Relaxed surfaces of La4Cu3In5 (P-6m2)

Miller indices refer to the conventional cell with roughly a = 9.4 Å, c = 3.8 Å. A slab's termination, or an adsorbate's site, needn't be the most stable one. Unless it was free, the lattice is the bulk crystal's, which may come from another functional.

A (20-21) slab (12 Cu, 20 In and 16 La atoms), relaxed in PBEsol with the first 24 atoms held:
48
Lattice="9.4833 0 0 4.7417 11.1861 0 0 0 24.9857" pbc="T T F"
Cu 2.348 3.421 10.634
Cu 7.135 3.421 10.634
Cu 4.742 9.042 10.608
In 9.483 9.023 10.626
La 2.292 0.165 11.059
La 7.191 0.165 11.059
La 4.742 5.724 11.09
La 9.483 5.657 11.152
In 4.742 2.501 11.485
In 9.483 2.425 11.555
In 7.023 7.981 11.59
In 11.943 7.981 11.59
In 4.742 0.415 13.413
Cu 9.483 0.434 13.396
Cu 7.135 5.999 13.422
Cu 11.832 5.999 13.422
La 2.292 2.743 13.847
La 7.191 2.743 13.847
La 9.483 8.236 13.94
La 4.742 8.302 13.878
In 9.483 5.003 14.343
In 4.742 5.079 14.273
In 7.023 10.559 14.378
In 11.943 10.559 14.378
In 9.483 6.996 7.966
La 4.742 3.347 8.422
La 6.926 8.938 8.381
La 12.041 8.938 8.381
La 9.483 3.325 8.466
Cu 2.379 1.396 8.579
Cu 7.105 1.396 8.579
Cu 4.742 6.874 8.559
In 4.742 0.173 8.805
In 9.483 0.176 8.815
In 7.094 5.665 8.926
In 11.872 5.665 8.926
Cu 9.483 2.803 15.976
Cu 7.114 8.32 15.988
Cu 11.853 8.32 15.988
In 4.742 2.693 16.051
La 2.31 5.138 16.608
La 7.173 5.138 16.608
La 4.742 10.533 16.69
La 9.483 10.615 16.706
In 4.742 7.191 16.846
In 2.198 1.602 16.93
In 7.286 1.602 16.93
In 9.483 7.283 16.947

A (11-21) slab (12 Cu, 20 In and 16 La atoms), relaxed in PBEsol with the first 24 atoms held:
48
Lattice="10.2153 0 0 -2.9904 9.7679 0 0 0 26.1189" pbc="T T F"
In 5.812 3.082 10.833
In 3.529 4.771 10.833
La 6.509 6.421 10.784
In -0.873 8.027 10.833
Cu 7.162 9.639 10.833
La 2.823 1.438 10.883
Cu 5.709 0.835 12.329
La 8.637 2.469 12.315
Cu -0.873 5.747 12.301
La 1.96 7.407 12.315
In 4.94 9.067 12.26
In 1.245 4.072 12.371
La -2.295 8.33 13.748
In 3.529 0.167 13.797
Cu 1.349 1.78 13.797
La 4.235 3.347 13.847
In 7.224 4.99 13.797
In 4.94 6.679 13.797
In 9.342 1.208 15.224
Cu 7.121 2.743 15.293
La -0.167 4.377 15.279
In 2.657 5.98 15.335
Cu 0.539 7.655 15.265
La 3.372 9.316 15.279
In 2.391 3.244 8.049
La 5.311 4.6 7.97
In 8.154 6.386 8.023
In 4.602 1.38 8.115
La -1.464 9.509 8.109
Cu 6.003 7.893 8.472
La 7.395 0.621 9.339
La 0.629 5.56 9.333
In 3.56 7.338 9.408
In -0.027 2.381 9.513
Cu 8.02 4 9.505
Cu 1.366 8.847 9.51
Cu 2.574 3.576 16.628
In -1.729 6.794 16.595
In 6.183 8.412 16.64
La 2.031 0.347 16.704
In 4.725 1.953 16.676
La 5.608 5.112 16.814
Cu 8.417 4.269 17.545
Cu 1.771 9.117 17.537
La 7.632 1.368 18.022
In 0.333 2.694 17.999
La 1.079 6.048 18.062
In 3.831 7.546 18.109

A (10-11) slab (9 Cu, 15 In and 12 La atoms), relaxed in PBEsol with the first 16 atoms held:
36
Lattice="9.4833 0 0 4.7417 9.0482 0 0 0 25.3811" pbc="T T F"
La 2.45 4.471 10.668
La 7.034 4.471 10.668
Cu 7.09 7.7 11.267
Cu 11.877 7.7 11.267
In 4.742 6.469 11.836
In 9.483 6.562 11.793
La 9.483 0.62 12.448
La 4.742 0.702 12.41
Cu 4.742 4.008 12.974
In 9.483 3.984 12.985
In 2.46 2.695 13.581
In 7.023 2.695 13.581
La 7.034 6.065 14.114
La 11.933 6.065 14.114
Cu 2.348 0.245 14.713
Cu 7.135 0.245 14.713
In 4.742 5.11 8.612
In 9.483 5.296 8.577
Cu 7.109 6.546 8.825
Cu 11.858 6.546 8.825
La 4.742 8.252 9.113
La 9.483 8.376 9.059
In 9.483 2.602 9.724
Cu 4.742 2.561 9.853
In 2.431 1.22 10.313
In 7.053 1.22 10.313
In 4.742 8.167 15.301
In 9.483 8.219 15.304
La 9.483 2.31 15.939
La 4.742 2.358 15.901
In 9.483 5.524 16.296
Cu 4.742 5.673 16.362
In 2.505 4.259 16.922
In 6.979 4.259 16.922
La 7.025 7.635 17.309
La 11.942 7.635 17.309

A (0001) slab (9 Cu, 15 In and 12 La atoms), relaxed in PBEsol with the first 12 atoms held:
36
Lattice="9.4833 0 0 -4.7417 8.2128 0 0 0 25.1332" pbc="T T F"
La 2.45 1.414 11.617
La 7.034 1.414 11.617
La 4.742 5.384 11.617
La 0 5.475 11.617
In 0 0 13.516
Cu 4.742 0.026 13.516
In 4.742 2.738 13.516
In 0 2.84 13.516
Cu 2.393 4.093 13.516
Cu 7.09 4.093 13.516
In -2.282 6.793 13.516
In 2.282 6.793 13.516
La 2.578 1.489 7.872
La 6.905 1.489 7.872
La 4.742 5.236 7.872
La 0 5.475 7.958
In 0 0 9.116
Cu -2.367 4.109 9.316
Cu 2.367 4.109 9.316
Cu 0 8.208 9.316
In 4.742 2.738 9.842
In 0 2.799 9.809
In -2.317 6.813 9.809
In 2.317 6.813 9.809
La 0 5.475 15.347
La 2.453 1.416 15.41
La 7.03 1.416 15.41
La 4.742 5.38 15.41
Cu 4.742 0.01 16.865
Cu 2.379 4.102 16.865
Cu 7.104 4.102 16.865
In 0 0 17.121
In 4.742 2.738 17.244
In 0 2.884 17.169
In -2.244 6.771 17.169
In 2.244 6.771 17.169
